Relaxed crystal structures

In4Ga3P3Se6 (F222), relaxed in r2SCAN+rVV10:
{"group": "F222", "cell": {"a": 17.349, "b": 16.795, "c": 5.601}, "sites": [["Ga", "4a", 0, 0, 0], ["Ga", "8f", 0, 0.3305, 0], ["In", "16k", 0.3313, 0.3383, -0.0131], ["P", "4c", 0.25, 0.25, 0.25], ["P", "8j", 0.5768, 0.25, 0.25], ["Se", "8i", 0.25, 0.5651, 0.25], ["Se", "16k", 0.5821, 0.5746, 0.2761]]}

In2AlTe3 (C2/m), relaxed in r2SCAN+rVV10:
{"group": "C2/m", "cell": {"a": 18.472, "b": 4.228, "c": 10.941, "beta": 105.1}, "sites": [["In", "4i", 0.7471, 0, 0.298], ["In", "4i", 0.6358, 0, 0.4247], ["Al", "4i", 0.0629, 0, 0.0837], ["Te", "4i", 0.6478, 0, 0.0493], ["Te", "4i", 0.0366, 0, 0.3154], ["Te", "4i", 0.3511, 0, 0.3121]]}

Cd3In4Se9 (C2), relaxed in r2SCAN+rVV10:
{"group": "C2", "cell": {"a": 13.243, "b": 5.832, "c": 12.48, "beta": 109.32}, "sites": [["Cd", "2a", 0, 0, 0], ["Cd", "4c", 0.323, 0.0149, 0.442], ["In", "4c", 0.8313, 0.4938, 0.1102], ["In", "4c", -0.0005, -0.0183, 0.3258], ["Se", "2b", 0, 0.2419, 0.5], ["Se", "4c", 0.164, 0.7229, 0.3685], ["Se", "4c", 0.8159, 0.7757, 0.2664], ["Se", "4c", 0.0131, 0.2753, 0.1738], ["Se", "4c", 0.1678, 0.7205, 0.0696]]}

Mg3In4Te9 (C2), relaxed in r2SCAN+rVV10:
{"group": "C2", "cell": {"a": 14.128, "b": 6.27, "c": 13.357, "beta": 108.91}, "sites": [["Mg", "2a", 0, 0, 0], ["Mg", "4c", 0.326, 0.0116, 0.4433], ["In", "4c", 0.8318, 0.4963, 0.1103], ["In", "4c", 0.0001, -0.0175, 0.3262], ["Te", "2b", 0, 0.251, 0.5], ["Te", "4c", 0.1681, 0.7275, 0.3745], ["Te", "4c", 0.8162, 0.7719, 0.2706], ["Te", "4c", 0.0141, 0.2719, 0.1711], ["Te", "4c", 0.1652, 0.7253, 0.0696]]}

Zn3In4Te9 (C2), relaxed in r2SCAN+rVV10:
{"group": "C2", "cell": {"a": 13.747, "b": 6.149, "c": 13.082, "beta": 108.01}, "sites": [["Zn", "2a", 0, 0, 0], ["Zn", "4c", 0.3245, 0.0147, 0.4436], ["In", "4c", 0.8331, 0.4989, 0.1116], ["In", "4c", 0.0038, -0.0137, 0.3319], ["Te", "2b", 0, 0.2792, 0.5], ["Te", "4c", 0.1763, 0.7257, 0.3827], ["Te", "4c", 0.8162, 0.7696, 0.2784], ["Te", "4c", 0.0166, 0.2624, 0.1659], ["Te", "4c", 0.1593, 0.7342, 0.0694]]}

HgZn2In4Se9 (C2), relaxed in r2SCAN+rVV10:
{"group": "C2", "cell": {"a": 12.914, "b": 5.715, "c": 12.306, "beta": 108.4}, "sites": [["Hg", "2a", 0, 0, 0], ["Zn", "4c", 0.3249, 0.0188, 0.4454], ["In", "4c", 0.8325, 0.4961, 0.1153], ["In", "4c", 0.004, -0.0094, 0.3333], ["Se", "2b", 0, 0.2812, 0.5], ["Se", "4c", 0.1762, 0.7358, 0.3852], ["Se", "4c", 0.8194, 0.7688, 0.2806], ["Se", "4c", 0.0198, 0.2822, 0.1778], ["Se", "4c", 0.1694, 0.7081, 0.0724]]}

Zn2BeIn4Te9 (C2), relaxed in r2SCAN+rVV10:
{"group": "C2", "cell": {"a": 13.573, "b": 6.14, "c": 12.949, "beta": 107.34}, "sites": [["Be", "2a", 0, 0, 0], ["Zn", "4c", 0.3239, 0.0108, 0.4423], ["In", "4c", 0.8331, 0.4978, 0.108], ["In", "4c", 0.0042, -0.0177, 0.3297], ["Te", "2b", 0, 0.2749, 0.5], ["Te", "4c", 0.1767, 0.718, 0.3816], ["Te", "4c", 0.815, 0.767, 0.2763], ["Te", "4c", 0.0141, 0.246, 0.1554], ["Te", "4c", 0.1506, 0.7532, 0.066]]}

HgZn2In4Se9 (P1), relaxed in r2SCAN+rVV10:
{"group": "P1", "cell": {"a": 7.052, "b": 5.76, "c": 12.246, "alpha": 90.17, "beta": 106.52, "gamma": 113.88}, "sites": [["In", "1a", 0, 0, 0], ["Hg", "1a", 0.6615, 0.3298, 0.1111], ["In", "1a", 0.0092, -0.0021, 0.3375], ["In", "1a", 0.6653, 0.3546, 0.4565], ["Zn", "1a", 0.3576, 0.7042, 0.5694], ["Zn", "1a", 0.0004, -0.0111, 0.6756], ["In", "1a", 0.3276, 0.67, 0.8826], ["Se", "1a", 0.0435, 0.2909, 0.1777], ["Se", "1a", 0.638, 0.6034, 0.2805], ["Se", "1a", 0.3472, 0.896, 0.3897], ["Se", "1a", 0.023, 0.2735, 0.5159], ["Se", "1a", 0.6685, 0.5949, 0.6332], ["Se", "1a", 0.347, 0.9598, 0.7226], ["Se", "1a", 0.969, 0.249, 0.824], ["Se", "1a", 0.6637, 0.5619, 0.9249], ["Se", "1a", 0.3257, 0.8747, 0.0723]]}

HgZn2In4Se9 (P3m1), relaxed in r2SCAN+rVV10:
{"group": "P3m1", "cell": {"a": 4.08, "c": 29.029}, "sites": [["Se", "1a", 0, 0, 0], ["Hg", "1b", "1/3", "2/3", 0.0367], ["Se", "1b", "1/3", "2/3", 0.1315], ["In", "1c", "2/3", "1/3", 0.1787], ["Se", "1a", 0, 0, 0.232], ["In", "1a", 0, 0, 0.3212], ["Se", "1b", "1/3", "2/3", 0.3602], ["Se", "1c", "2/3", "1/3", 0.4534], ["Zn", "1a", 0, 0, 0.4762], ["Se", "1a", 0, 0, 0.5646], ["In", "1b", "1/3", "2/3", 0.6114], ["Se", "1c", "2/3", "1/3", 0.6647], ["Zn", "1c", "2/3", "1/3", 0.7456], ["Se", "1a", 0, 0, 0.7756], ["In", "1a", 0, 0, 0.8653], ["Se", "1b", "1/3", "2/3", 0.9039]]}
